Relaxed point defects in PbTa2N2Cl6 (C2/m)

Each is one defect in a periodic cell, named by the atoms that it adds and removes. Nearby atoms may have rearranged, and its site needn't be the most stable one. Unless it was free, the lattice is the bulk crystal's, which may come from another functional.

One Cl vacancy (Cl29N10Pb5Ta10, charge +1), loosely relaxed in r2SCAN+rVV10:
54
Lattice="7.7067 -5.94 -0.1173 -4.2876 -5.94 -7.8195 3.4191 7.92 -7.9368" pbc="T T T"
Ta 2.79 -1.947 -14.708
Cl 0.216 2.015 -14.59
Cl 5.246 -1.923 -14.18
Cl 3.237 1.969 -12.524
Cl 2.807 -1.965 -12.16
Pb 5.087 -4.057 -11.898
Pb 5.214 -0.18 -11.676
Cl 7.484 -2.038 -11.618
Cl -0.215 -3.958 -11.538
Cl -0.218 0.034 -11.53
Cl 5.028 -5.972 -9.619
Cl -2.722 -3.856 -9.551
Cl 4.993 -2.038 -9.555
Cl 4.973 2.02 -9.593
Cl 2.09 -4.065 -9.156
Cl 2.089 0.012 -9.198
Cl 2.096 3.938 -9.16
Cl 2.102 -7.819 -9.125
Ta 7.531 -1.998 -9.064
Ta 7.463 1.99 -9.116
Ta -0.188 -3.968 -9.022
Ta -0.19 -0.01 -8.975
N 7.186 -0.004 -8.879
N -0.64 -5.932 -8.842
N 7.217 -3.974 -8.843
N -0.447 -2.005 -8.741
N 7.353 -1.982 -7.099
N 7.323 2.004 -7.139
N -0.393 -7.839 -7.029
N -0.389 -4.031 -7.029
N -0.361 -0.023 -6.992
Ta -0.984 -5.928 -6.913
Ta 7.045 -3.981 -6.867
Ta 7.038 0.009 -6.896
Ta -0.628 -2.012 -6.762
Cl 4.793 -7.927 -6.687
Cl 4.763 -3.991 -6.68
Cl 4.765 0.009 -6.686
Cl 4.796 3.993 -6.673
Cl 9.538 0.035 -6.394
Cl 1.851 -2.011 -6.259
Cl 1.848 1.95 -6.244
Cl 7.065 -3.96 -4.333
Cl 7.083 0.002 -4.346
Cl -0.614 -2.028 -4.231
Pb 1.67 0.081 -3.965
Pb 1.737 3.968 -4.007
Pb 1.813 -3.811 -3.845
Cl 3.98 -5.955 -3.75
Cl 4.081 -1.929 -3.705
Cl 1.554 -2.03 -1.687
Cl 6.321 -5.941 -1.418
Ta 4.118 -1.956 -1.18
N 3.817 -3.922 -0.94

One Cl vacancy (Cl29N10Pb5Ta10, charge -1), loosely relaxed in r2SCAN+rVV10:
54
Lattice="7.7067 -5.94 -0.1173 -4.2876 -5.94 -7.8195 3.4191 7.92 -7.9368" pbc="T T T"
N 2.992 0.062 -14.903
Ta 2.697 -1.882 -14.778
Cl 5.189 -1.984 -14.199
Cl 3.041 1.988 -12.513
Cl 2.737 -2.007 -12.174
Pb 4.958 -4.025 -11.91
Pb -2.516 -1.991 -11.691
Pb 5.046 -0.143 -11.723
Cl -0.257 -3.818 -11.569
Cl 7.39 -2.005 -11.636
Cl -0.312 0.099 -11.533
Cl 4.935 -5.921 -9.561
Cl 4.951 -2.006 -9.553
Cl -2.682 -4.063 -9.469
Cl 4.81 1.902 -9.52
Cl 2.096 -8.228 -9.271
Cl 2.128 -3.727 -9.274
Cl 2.032 -0.006 -9.222
Cl 2.06 4.004 -9.229
Ta 7.478 -1.98 -9.064
Ta 7.353 2.003 -9.075
N -0.272 -5.944 -9.024
Ta -0.142 -3.98 -9.004
Ta -0.256 -0.019 -8.944
N 7.091 -0.01 -8.861
N 6.996 3.944 -8.933
N 7.173 -3.944 -8.847
N -0.576 -1.958 -8.784
N 7.4 -1.964 -7.106
N 7.254 1.985 -7.106
Ta 0.226 -5.953 -7.03
N -0.382 -4.033 -6.983
N -0.347 0.004 -6.98
Ta 7.099 -3.968 -6.873
Ta 7.002 0.018 -6.888
Ta -0.594 -2.08 -6.817
Cl 2.425 -5.986 -6.709
Cl 4.698 4.04 -6.684
Cl 4.833 -8.052 -6.621
Cl 4.831 -3.86 -6.6
Cl 4.721 -0.07 -6.628
Cl 9.509 0.067 -6.361
Cl 1.878 2.006 -6.27
Cl 1.838 -2.061 -6.247
Cl 7.147 -3.981 -4.316
Cl 7.025 -0.031 -4.313
Cl -0.586 -1.847 -4.196
Pb 1.732 0.032 -3.983
Cl 3.811 -5.972 -3.71
Cl 3.951 -2.1 -3.713
Pb 1.598 -3.82 -3.541
Cl 1.533 -1.758 -1.55
Cl 6.211 -5.916 -1.419
Ta 4.129 -1.969 -1.172

One N vacancy (Cl30N9Pb5Ta10, charge +3), loosely relaxed in r2SCAN+rVV10:
54
Lattice="7.7067 -5.94 -0.1173 -4.2876 -5.94 -7.8195 3.4191 7.92 -7.9368" pbc="T T T"
N 2.927 0.005 -14.874
Ta 2.68 -1.971 -14.641
Cl 0.418 2.08 -14.547
Cl 5.2 -1.944 -14.234
Cl 2.741 2.001 -12.157
Pb 5.167 -3.921 -12.119
Cl 2.766 -2.025 -12.141
Pb 4.989 0.06 -12.006
Pb -2.286 -1.968 -11.849
Cl 7.448 -2.074 -11.745
Cl -0.135 0.161 -11.599
Cl -0.057 -3.999 -11.487
Cl 5.145 -5.762 -9.689
Cl 5.078 -2.265 -9.654
Cl 5.015 1.958 -9.614
Cl -2.598 -3.84 -9.531
Ta 7.439 -1.817 -9.276
Cl 1.987 3.729 -9.261
Cl 2.076 0.226 -9.19
Cl 2.04 -7.907 -9.084
Cl 2.142 -4.075 -9.077
Ta -0.178 -0.155 -9.133
Ta 7.511 2.043 -9.11
Ta -0.125 -4.021 -8.997
N 7.309 -0.01 -8.897
N -0.283 -1.965 -8.762
N 7.193 3.957 -8.803
N -0.5 -5.934 -8.696
N 7.196 -2.294 -7.421
N -0.488 0.316 -7.293
N 7.258 1.903 -7.1
N -0.429 -3.886 -6.99
Ta 7.071 -0.013 -6.865
Cl 4.839 -7.781 -6.775
Ta -0.737 -5.927 -6.71
Ta -0.595 -1.978 -6.728
Cl 4.801 -0.116 -6.745
Cl 4.7 3.879 -6.674
Cl 4.675 -3.964 -6.561
Ta 6.942 -3.958 -6.47
Cl 9.538 -0.168 -6.512
Cl 1.824 -1.812 -6.269
Cl 1.78 -5.941 -6.213
Cl 1.764 1.969 -6.085
Cl 7.124 -0.377 -4.451
Cl -0.651 -1.682 -4.301
Cl 6.97 -3.955 -4.145
Pb 1.767 -4 -3.857
Pb 1.86 -0.058 -3.849
Cl 4.037 -5.915 -3.674
Cl 4.057 -2.018 -3.64
Cl 1.554 -2.002 -1.642
Cl 6.355 -5.89 -1.317
Ta 4.064 -1.976 -1.116

One N vacancy (Cl30N9Pb5Ta10, charge +1), loosely relaxed in r2SCAN+rVV10:
54
Lattice="7.7067 -5.94 -0.1173 -4.2876 -5.94 -7.8195 3.4191 7.92 -7.9368" pbc="T T T"
Ta 2.759 -2.012 -14.705
Cl 0.477 2.016 -14.515
Cl 5.285 -1.951 -14.248
Cl 2.818 -1.927 -12.167
Cl 2.833 1.952 -12.175
Pb 5.033 -3.958 -12.13
Pb 5.159 0.062 -12.026
Pb -2.467 -1.965 -11.81
Cl 7.453 -2.119 -11.648
Cl -0.207 -3.96 -11.524
Cl -0.239 0.122 -11.54
Cl 5.05 -5.738 -9.601
Cl 5.031 -2.232 -9.593
Cl 5.031 1.927 -9.621
Cl -2.675 -3.87 -9.468
Cl 2.075 -7.893 -9.178
Cl 2.079 -3.949 -9.167
Ta 7.405 -1.983 -9.162
Cl 2 0.225 -9.184
Cl 1.967 3.673 -9.185
Ta 7.503 1.965 -9.083
Ta -0.199 -3.962 -8.966
Ta -0.269 -0.024 -9.032
N 7.269 -0.074 -8.919
N 7.229 3.942 -8.868
N -0.496 -5.925 -8.757
N -0.418 -1.912 -8.777
N 7.225 -2.075 -7.153
N -0.467 0.098 -7.059
N 7.373 1.95 -7.101
N -0.377 -7.917 -7.001
N -0.359 -3.93 -6.997
Ta 7.036 -0.09 -6.926
Ta -0.669 -5.918 -6.769
Ta -0.626 -1.904 -6.769
Cl 4.801 -7.865 -6.7
Cl 4.764 -0.022 -6.749
Cl 4.77 3.91 -6.687
Cl 4.744 -3.975 -6.615
Ta 7.021 -3.953 -6.645
Cl 9.553 -0.142 -6.457
Cl 1.857 -5.937 -6.272
Cl 1.839 -1.858 -6.272
Cl 1.794 1.973 -6.159
Cl 7.101 -0.038 -4.386
Cl 7.035 -3.882 -4.235
Cl -0.608 -1.981 -4.24
Pb 1.734 -3.969 -3.975
Pb 1.821 -0.071 -3.841
Cl 4.051 -5.902 -3.717
Cl 4.039 -1.942 -3.71
Cl 1.578 -2.019 -1.649
Cl 6.363 -5.983 -1.373
Ta 4.087 -1.987 -1.136

One N vacancy (Cl30N9Pb5Ta10, charge -1), loosely relaxed in r2SCAN+rVV10:
54
Lattice="7.7067 -5.94 -0.1173 -4.2876 -5.94 -7.8195 3.4191 7.92 -7.9368" pbc="T T T"
N 3.008 0.005 -14.861
Ta 2.774 -2.037 -14.68
Cl 0.417 2.049 -14.498
Cl 5.304 -1.863 -14.308
Pb 4.853 -3.937 -12.48
Cl 2.875 -1.897 -12.082
Cl 2.853 1.902 -12.142
Pb 5.151 0.205 -11.936
Cl 7.417 -2.119 -11.783
Pb -2.298 -1.954 -11.796
Cl -0.207 0.143 -11.661
Cl -0.17 -4.066 -11.403
Cl 5.11 -5.703 -9.687
Cl 5.076 -2.344 -9.612
Cl 4.985 1.853 -9.48
Cl -2.713 -3.71 -9.358
Ta 7.403 -1.902 -9.324
Cl 2.047 0.197 -9.273
Cl 1.961 3.584 -9.321
Cl 1.964 -7.841 -9.188
Ta -0.235 -0.122 -9.171
N 7.357 -0.07 -9.136
Cl 2.097 -4.069 -9.043
N -0.34 -1.949 -8.966
Ta 7.418 1.947 -8.937
N -0.698 -5.939 -8.813
Ta -0.177 -3.959 -8.813
N 7.146 3.957 -8.836
N 7.282 -2.315 -7.373
N -0.431 0.356 -7.286
Ta 7.149 -0.114 -7.059
Ta -0.498 -1.913 -6.886
N 7.428 1.9 -6.862
Ta -0.715 -5.863 -6.798
Cl 4.882 -0.179 -6.776
Cl 4.912 -7.681 -6.742
N -0.409 -3.893 -6.733
Cl 9.627 -0.299 -6.61
Cl 4.775 3.798 -6.562
Cl 4.725 -3.955 -6.516
Ta 7.021 -3.951 -6.433
Cl 1.89 -1.774 -6.41
Cl 1.838 -5.94 -6.289
Cl 1.807 1.896 -5.982
Cl 7.223 -0.278 -4.469
Cl -0.51 -1.736 -4.301
Pb 1.617 -3.797 -4.198
Cl 6.994 -3.894 -4.083
Cl 3.897 -1.979 -3.71
Cl 3.917 -5.785 -3.639
Pb 1.868 0.017 -3.355
Cl 1.44 -2.148 -1.546
Cl 6.301 -5.916 -1.324
Ta 3.971 -1.993 -1.051

One N vacancy (Cl30N9Pb5Ta10, charge +2, atomic moments summing to 0.8 μB), loosely relaxed in r2SCAN+rVV10:
54
Lattice="7.7067 -5.94 -0.1173 -4.2876 -5.94 -7.8195 3.4191 7.92 -7.9368" pbc="T T T"
N 2.997 0.014 -14.853
Ta 2.688 -2.029 -14.691
Cl 0.44 2.061 -14.522
Cl 5.232 -1.952 -14.269
Pb 5.004 -3.922 -12.192
Cl 2.783 2.036 -12.154
Cl 2.8 -1.937 -12.143
Pb 5.04 0.082 -12.086
Cl 7.389 -2.071 -11.761
Pb -2.317 -1.94 -11.845
Cl -0.174 0.177 -11.599
Cl -0.073 -3.978 -11.487
Cl 5.122 -5.79 -9.684
Cl 5.059 -2.348 -9.629
Cl 5.009 1.921 -9.585
Cl -2.612 -3.837 -9.516
Ta 7.388 -1.853 -9.295
Cl 1.93 3.652 -9.284
Cl 2.064 0.199 -9.205
Cl 2.067 -7.902 -9.093
Cl 2.138 -4.055 -9.092
Ta -0.197 -0.155 -9.133
Ta -0.134 -4.027 -8.985
N 7.282 -0.033 -8.979
Ta 7.509 2.002 -9.03
N 7.159 3.967 -8.872
N -0.3 -1.96 -8.769
N -0.509 -5.928 -8.706
N 7.197 -2.29 -7.392
N -0.491 0.319 -7.292
N -0.417 -3.878 -6.991
N 7.309 1.905 -6.993
Ta 7.079 -0.065 -6.928
Cl 4.843 -7.786 -6.766
Ta -0.711 -5.95 -6.715
Ta -0.581 -1.971 -6.731
Cl 4.81 -0.13 -6.745
Cl 4.707 3.881 -6.668
Cl 4.677 -3.966 -6.554
Cl 9.555 -0.219 -6.551
Ta 6.948 -3.953 -6.456
Cl 1.824 -1.801 -6.267
Cl 1.815 -5.891 -6.23
Cl 1.759 1.956 -6.074
Cl 7.154 -0.307 -4.442
Cl -0.66 -1.631 -4.307
Cl 6.967 -3.902 -4.131
Pb 1.854 -4.013 -3.773
Pb 1.874 -0.062 -3.806
Cl 4.035 -5.87 -3.658
Cl 4.064 -1.948 -3.645
Cl 1.546 -1.978 -1.62
Cl 6.357 -5.916 -1.302
Ta 4.087 -2.001 -1.083

One Ta vacancy (Cl30N10Pb5Ta9, charge -5), loosely relaxed in r2SCAN+rVV10:
54
Lattice="7.7067 -5.94 -0.1173 -4.2876 -5.94 -7.8195 3.4191 7.92 -7.9368" pbc="T T T"
Ta 2.75 -1.827 -14.692
Cl 5.275 -1.726 -14.324
Cl 0.165 2.005 -14.261
Pb 6.01 -3.897 -12.661
Cl 2.845 -2.007 -12.205
Pb 4.892 0.195 -12.023
Cl 2.832 1.967 -11.992
Pb 5.014 -7.941 -11.797
Cl -0.291 -3.709 -11.566
Cl 7.544 -1.744 -11.624
Cl -0.132 -0.159 -11.512
Cl 5.046 -5.943 -9.638
Cl 5.003 -2.02 -9.632
Cl 5.03 2.007 -9.565
N -0.718 -5.935 -9.39
Cl -2.835 -3.821 -9.412
Cl 1.987 -7.777 -9.159
Cl 2.032 -4.102 -9.154
Cl 1.987 3.949 -9.156
Ta 7.371 -1.973 -9.072
Cl 2.085 -0.045 -9.124
Ta 7.504 2.07 -9.035
Ta -0.271 -4.109 -8.873
N 7.235 -3.979 -8.873
Ta -0.231 -0.104 -8.924
N -0.486 -2.039 -8.764
N 7.181 0.028 -8.839
N 7.233 -1.979 -7.116
N 7.396 2.006 -7.067
N -0.467 -7.87 -7.024
N -0.383 -4.013 -7.009
N -0.364 -0.036 -6.994
Ta 7.099 -4 -6.909
Ta 7.035 0.049 -6.894
Ta -0.607 -2.131 -6.752
Cl 4.8 -7.895 -6.671
Cl 4.794 -4.029 -6.71
Cl 4.729 0.078 -6.692
Cl 4.739 3.917 -6.693
Cl 9.524 -0.202 -6.462
Cl 1.856 -2.039 -6.294
Cl 1.813 2.023 -6.268
Cl 2.054 -5.966 -6.13
Cl 7.065 -3.885 -4.353
Cl 7.049 -0.074 -4.37
Pb 1.492 -4.08 -4.195
Cl -0.612 -1.981 -4.234
Cl 3.983 -2.244 -3.748
Cl 4.111 -6 -3.611
Pb 2.185 -0.063 -3.451
Cl 1.449 -2.107 -1.605
Cl 6.389 -5.918 -1.298
Ta 3.952 -1.837 -1.069
N 3.781 -3.93 -0.931

One Ta vacancy (Cl30N10Pb5Ta9, charge -4, atomic moments summing to 0.7 μB), loosely relaxed in r2SCAN+rVV10:
54
Lattice="7.7067 -5.94 -0.1173 -4.2876 -5.94 -7.8195 3.4191 7.92 -7.9368" pbc="T T T"
Ta 2.764 -1.87 -14.685
Cl 5.272 -1.715 -14.325
Cl 0.217 2.015 -14.264
Pb 6.069 -3.898 -12.668
Cl 2.851 -2.018 -12.202
Pb 4.866 0.174 -11.985
Cl 2.807 1.969 -12.001
Pb 5.013 -7.922 -11.821
Cl -0.315 -3.819 -11.561
Cl 7.565 -1.723 -11.621
Cl -0.116 -0.206 -11.52
Cl 5.058 -5.939 -9.657
Cl 5.015 -2.027 -9.641
Cl 5.046 2.019 -9.568
N -0.708 -5.937 -9.423
Cl -2.827 -3.842 -9.374
Cl 1.98 -7.745 -9.169
Cl 2.03 -4.114 -9.153
Cl 2 3.932 -9.154
Ta 7.385 -1.971 -9.076
Cl 2.088 -0.024 -9.131
Ta 7.529 2.023 -9.053
Ta -0.255 -4.017 -8.879
N 7.23 -3.968 -8.868
Ta -0.223 -0.053 -8.937
N -0.46 -2.009 -8.764
N 7.183 0.022 -8.835
N -0.511 -7.885 -7.059
N 7.247 -1.977 -7.112
N 7.406 1.996 -7.076
N -0.423 -4 -7.038
N -0.376 -0.022 -7.002
Ta 7.085 -3.986 -6.894
Ta 7.034 0.041 -6.878
Cl 4.814 -7.873 -6.656
Cl 4.786 -4.014 -6.695
Ta -0.604 -2.088 -6.75
Cl 4.736 0.077 -6.693
Cl 4.759 3.884 -6.686
Cl 9.535 -0.211 -6.449
Cl 1.842 -2.023 -6.296
Cl 1.8 1.996 -6.244
Cl 2.028 -5.981 -6.125
Cl 7.058 -0.071 -4.365
Cl 7.045 -3.882 -4.334
Pb 1.479 -4.138 -4.194
Cl -0.597 -1.974 -4.222
Cl 3.954 -2.098 -3.755
Cl 4.133 -5.972 -3.613
Pb 1.972 -0.063 -3.488
Cl 1.457 -2.076 -1.555
Cl 6.412 -5.944 -1.295
Ta 3.964 -1.935 -1.08
N 3.818 -3.957 -0.933

One Pb vacancy (Cl30N10Pb4Ta10, charge -2), relaxed in r2SCAN+rVV10:
54
Lattice="7.7067 -5.94 -0.1173 -4.2876 -5.94 -7.8195 3.4191 7.92 -7.9368" pbc="T T T"
Ta 2.81 -1.99 -14.673
Cl 0.491 1.992 -14.487
Cl 5.266 -1.98 -14.201
Cl 2.751 -1.817 -12.19
Cl 2.785 2.068 -12.172
Pb 5.114 -7.583 -11.902
Pb 5.151 -0.326 -11.924
Cl 7.555 -1.794 -11.629
Cl -0.229 -4.047 -11.535
Cl -0.19 -0.158 -11.518
Cl 5.004 -5.929 -9.625
Cl 5.021 -1.979 -9.635
Cl 5.022 1.989 -9.625
Cl -2.705 -3.949 -9.512
Cl 2.049 -7.919 -9.193
Cl 2.067 -3.966 -9.219
Cl 2.055 0.054 -9.19
Cl 2.062 3.912 -9.157
Ta 7.463 -1.975 -9.138
Ta 7.5 1.981 -9.1
Ta -0.212 -3.963 -8.997
Ta -0.248 0.014 -9.034
N 7.195 -3.959 -8.886
N 7.225 0.011 -8.862
N 7.21 3.963 -8.854
N -0.53 -5.937 -8.754
N -0.496 -1.987 -8.766
N 7.336 -1.985 -7.145
N 7.365 1.984 -7.12
N -0.365 -7.908 -7.004
N -0.332 -3.958 -7.016
N -0.361 0.002 -7.033
Ta 7.059 -3.956 -6.906
Ta 7.095 -0.001 -6.87
Ta -0.648 -5.933 -6.772
Ta -0.617 -1.967 -6.794
Cl 4.797 -7.913 -6.697
Cl 4.764 -3.945 -6.721
Cl 4.79 0.05 -6.734
Cl 4.795 3.907 -6.697
Cl 9.538 0.004 -6.371
Cl 1.846 -5.946 -6.259
Cl 1.859 -1.958 -6.287
Cl 1.829 1.975 -6.263
Cl 7.056 -4.045 -4.375
Cl 7.001 -0.177 -4.378
Cl -0.593 -1.983 -4.247
Pb 1.711 -4.057 -3.974
Pb 1.717 0.105 -3.976
Cl 4.08 -5.846 -3.694
Cl 4.017 -1.976 -3.703
Cl 1.568 -1.999 -1.663
Cl 6.376 -5.946 -1.349
Ta 4.045 -1.988 -1.156

One interstitial Cl atom (Cl31N10Pb5Ta10, charge +1), loosely relaxed in r2SCAN+rVV10:
56
Lattice="7.7067 -5.94 -0.1173 -4.2876 -5.94 -7.8195 3.4191 7.92 -7.9368" pbc="T T T"
Cl 0.399 1.915 -14.857
Ta 2.812 -1.936 -14.732
Cl 5.307 -2.002 -14.228
Cl 2.057 2.021 -12.493
Cl 2.823 -1.881 -12.199
Pb 5.293 -0.221 -12.002
Pb 5.011 -4.05 -11.811
Cl -0.238 -3.874 -11.627
Cl 7.459 -1.958 -11.583
Cl -0.353 -0.027 -11.531
Cl 3.621 2.108 -10.962
Cl 4.932 -5.937 -9.589
Cl -2.712 -3.963 -9.59
Cl 4.958 -1.946 -9.59
Cl 2.095 -3.914 -9.261
Cl 2.155 -7.941 -9.208
Cl 2.003 -0.024 -9.197
Ta -0.183 -3.927 -9.103
Cl 4.986 2.014 -9.146
Cl 2.015 4.062 -9.055
Ta 7.449 -1.97 -9.037
Ta -0.268 0.014 -8.988
Ta 7.57 1.955 -9.05
N -0.482 -5.942 -8.935
N 7.142 -3.955 -8.843
N -0.549 -1.978 -8.81
N 7.167 -0.001 -8.807
N -0.316 -7.898 -7.122
N -0.346 -3.978 -7.126
N 7.271 -1.99 -7.057
N 7.35 1.998 -7.085
Ta -0.712 -5.946 -7.005
N -0.416 -0.025 -7.016
Ta 6.994 -3.984 -6.863
Ta -0.682 -2.014 -6.823
Ta 7.022 0.003 -6.83
Cl 4.748 -7.96 -6.695
Cl 4.697 -4.01 -6.667
Cl 4.827 4.114 -6.679
Cl 4.746 0.004 -6.61
Cl 1.871 -1.904 -6.423
Cl 9.505 -0.003 -6.323
Cl 1.793 1.982 -6.272
Cl 1.673 -5.971 -6.18
Cl 7.034 -4.103 -4.337
Pb 2.071 -3.73 -4.309
Cl -0.537 -2.136 -4.311
Cl 7.043 0.043 -4.291
Pb 9.369 -1.981 -4.086
Pb 1.731 0.086 -4.009
Cl 4.228 -1.899 -3.804
Cl 3.956 -6.017 -3.62
Cl 1.683 -2.098 -1.855
Cl 6.413 -6.053 -1.34
Ta 4.16 -2.024 -1.279
N 3.884 -3.977 -0.967

One interstitial Cl atom (Cl31N10Pb5Ta10, charge -1), relaxed in r2SCAN+rVV10:
56
Lattice="7.7067 -5.94 -0.1173 -4.2876 -5.94 -7.8195 3.4191 7.92 -7.9368" pbc="T T T"
N 3.054 -0.027 -14.934
Ta 2.729 -2.088 -14.769
Cl 0.483 1.966 -14.623
Cl 5.232 -2.043 -14.132
Cl 2.63 -2.058 -12.193
Cl 2.722 2.035 -12.221
Pb 4.733 -0.015 -12.031
Pb 4.943 -4.005 -11.852
Pb -2.519 -1.996 -11.762
Cl 7.458 -2.918 -11.624
Cl -0.207 -3.958 -11.532
Cl -0.232 -0.273 -11.533
Cl 7.573 -0.004 -11.21
Cl 4.985 1.991 -9.813
Cl 4.94 -1.946 -9.735
Cl 5.009 -5.94 -9.594
Cl -2.672 -3.979 -9.5
Ta 7.425 -1.873 -9.298
Ta 7.436 1.866 -9.271
Cl 2.011 4.106 -9.284
Cl 2.073 -8.035 -9.167
Cl 2.113 -3.991 -9.187
Cl 2.096 0.092 -9.242
Ta -0.18 -3.957 -8.977
Ta -0.197 0.061 -9.011
N 7.194 -3.919 -8.911
N 7.176 3.918 -8.879
N -0.457 -5.952 -8.759
N -0.458 -1.974 -8.782
N 6.909 0 -8.7
N 7.396 -1.942 -7.224
N 7.361 1.941 -7.181
N -0.315 0.034 -7.053
N -0.328 -3.955 -7.01
Ta 7.1 -3.851 -6.958
Ta -0.652 -5.954 -6.808
Ta -0.606 -1.936 -6.822
Ta 7.017 -0.001 -6.797
Cl 4.723 3.898 -6.808
Cl 4.818 -7.914 -6.714
Cl 4.809 -3.871 -6.732
Cl 4.719 0.043 -6.567
Cl 1.911 -1.95 -6.345
Cl 9.521 0.007 -6.32
Cl 1.897 2.044 -6.345
Cl 1.883 -5.966 -6.215
Cl 7.184 -3.956 -4.402
Cl -0.526 -1.835 -4.29
Cl 7.034 -0.199 -4.246
Pb 1.796 0.064 -4.084
Pb 1.758 -3.859 -4.032
Cl 4.049 -1.749 -3.692
Cl 4.214 -5.012 -3.644
Cl 1.595 -1.984 -1.705
Cl 6.31 -6.109 -1.367
Ta 4.071 -2.03 -1.145

One interstitial N atom (Cl30N11Pb5Ta10, charge +1), loosely relaxed in r2SCAN+rVV10:
56
Lattice="7.7067 -5.94 -0.1173 -4.2876 -5.94 -7.8195 3.4191 7.92 -7.9368" pbc="T T T"
N 3.032 -0.021 -14.92
Ta 2.723 -1.959 -14.74
Cl 0.457 1.831 -14.272
Cl 5.24 -1.962 -14.165
Cl 2.702 -2.507 -12.288
Pb 5.602 0.134 -12.077
Cl 2.886 0.776 -12.054
Pb 5.108 -3.878 -11.995
Cl 7.697 -2.215 -11.732
Cl -0.202 -0.445 -11.427
Cl 5.118 -1.929 -9.845
Cl 5.076 1.954 -9.737
Cl 4.998 -6.053 -9.62
Cl -2.694 -3.914 -9.626
Ta -0.209 -4.006 -9.309
Ta 7.613 -1.921 -9.271
Cl 2.073 -3.926 -9.231
Ta 7.58 2.127 -9.213
Cl 2.191 3.916 -9.243
Cl 2.041 -7.766 -9.149
N 7.358 0.039 -9.06
N 7.284 -4.008 -8.973
Cl 2.002 -0.196 -9.035
Ta -0.265 0.01 -9.008
N -0.41 -5.682 -8.411
N -0.473 -2.263 -8.435
N 7.396 -1.939 -7.297
N 7.386 2.009 -7.271
Ta 7.112 0.053 -7.07
Ta 7.003 -3.844 -6.988
N -0.526 0.063 -7.004
Cl 4.731 -3.754 -6.868
Cl 4.834 0.025 -6.881
Cl 4.737 3.966 -6.769
Cl 4.624 -7.957 -6.638
Ta -0.789 -1.79 -6.612
Cl 9.579 0.022 -6.477
Ta -0.679 -6.029 -6.346
Cl 1.787 1.971 -6.311
Cl 1.862 -5.839 -6.183
Cl 1.675 -2.048 -6.153
N -0.714 -3.927 -6.057
N -0.308 -4.468 -5.034
Cl 6.977 -3.808 -4.463
Cl 7.068 -0.062 -4.5
Pb 9.24 -1.866 -4.236
Cl -0.779 -1.585 -4.074
Pb 1.501 0.079 -4.036
Cl 4.179 -5.596 -3.79
Cl 4.095 1.829 -3.827
Pb 1.788 -3.748 -3.661
Cl 4 -1.72 -3.638
Cl 1.585 -1.682 -1.538
Cl 6.441 -5.724 -1.359
Ta 4.055 -1.803 -1.082
N 3.785 -3.841 -0.998

One interstitial N atom (Cl30N11Pb5Ta10, charge +3), loosely relaxed in r2SCAN+rVV10:
56
Lattice="7.7067 -5.94 -0.1173 -4.2876 -5.94 -7.8195 3.4191 7.92 -7.9368" pbc="T T T"
N 3.019 -0.063 -14.989
Ta 2.728 -2.072 -14.742
Cl 0.53 1.997 -14.425
Cl 5.23 -1.986 -14.207
Cl 2.709 -2.257 -12.299
Cl 2.805 1.089 -12.084
Pb 5.049 -3.902 -11.971
Pb 5.407 0.068 -11.993
Cl 7.56 -2.228 -11.718
Cl -0.225 -0.352 -11.479
Cl 5.065 -1.924 -9.794
Cl -2.642 -3.942 -9.668
Cl 5.103 1.963 -9.741
Cl 4.996 -6.087 -9.622
Ta -0.144 -3.961 -9.372
Cl 2.129 -3.933 -9.302
Ta 7.591 -1.97 -9.271
Ta 7.631 1.971 -9.23
Cl 2.147 3.91 -9.219
Cl 2.106 -7.798 -9.15
Cl 1.987 -0.19 -9.081
Ta -0.276 0.016 -9.071
N 7.269 -4.017 -8.963
N 7.351 0.006 -9.034
N -0.361 -5.646 -8.442
N -0.426 -2.292 -8.434
N 7.336 -1.959 -7.281
N 7.362 1.975 -7.279
Ta 6.972 -3.854 -6.96
N -0.57 0.041 -7.042
Ta 7.076 -0.005 -7.007
Cl 4.807 0.009 -6.863
Cl 4.704 -3.801 -6.85
Cl 4.755 3.934 -6.838
Cl 4.723 -8.042 -6.591
Ta -0.616 -6.199 -6.61
Ta -0.707 -1.746 -6.613
Cl 9.556 0.011 -6.46
Cl 1.756 1.956 -6.349
Cl 1.73 -5.678 -6.155
Cl 1.67 -2.133 -6.178
N -0.827 -4.008 -5.512
Cl 6.98 -3.802 -4.463
Cl 7.04 0.011 -4.487
N -0.767 -4.1 -4.396
Pb 9.255 -1.865 -4.243
Cl -0.734 -1.37 -4.093
Pb 1.582 0.13 -4.067
Cl 4.125 1.951 -3.897
Cl 4.21 -5.69 -3.806
Pb 2.112 -3.824 -3.694
Cl 4.143 -1.75 -3.7
Cl 1.682 -1.747 -1.652
Cl 6.472 -5.828 -1.326
Ta 4.129 -2 -1.232
N 3.875 -3.893 -1.051
